Relaxed surfaces of AlZr2Ag2 (P-3m1)

Miller indices refer to the conventional cell with roughly a = 3.0 Å, c = 11.9 Å. A slab's termination, or an adsorbate's site, needn't be the most stable one. Unless it was free, the lattice is the bulk crystal's, which may come from another functional.

A (0001) slab (2 Ag, 1 Al and 2 Zr atoms), relaxed in r2SCAN:
5
Lattice="3.0371 0 0 -1.5185 2.6302 0 0 0 24.8892" pbc="T T F"
Ag 0 1.753 7.548
Zr 1.519 0.877 9.959
Al 0 0 12.445
Zr 0 1.753 14.931
Ag 1.519 0.877 17.341
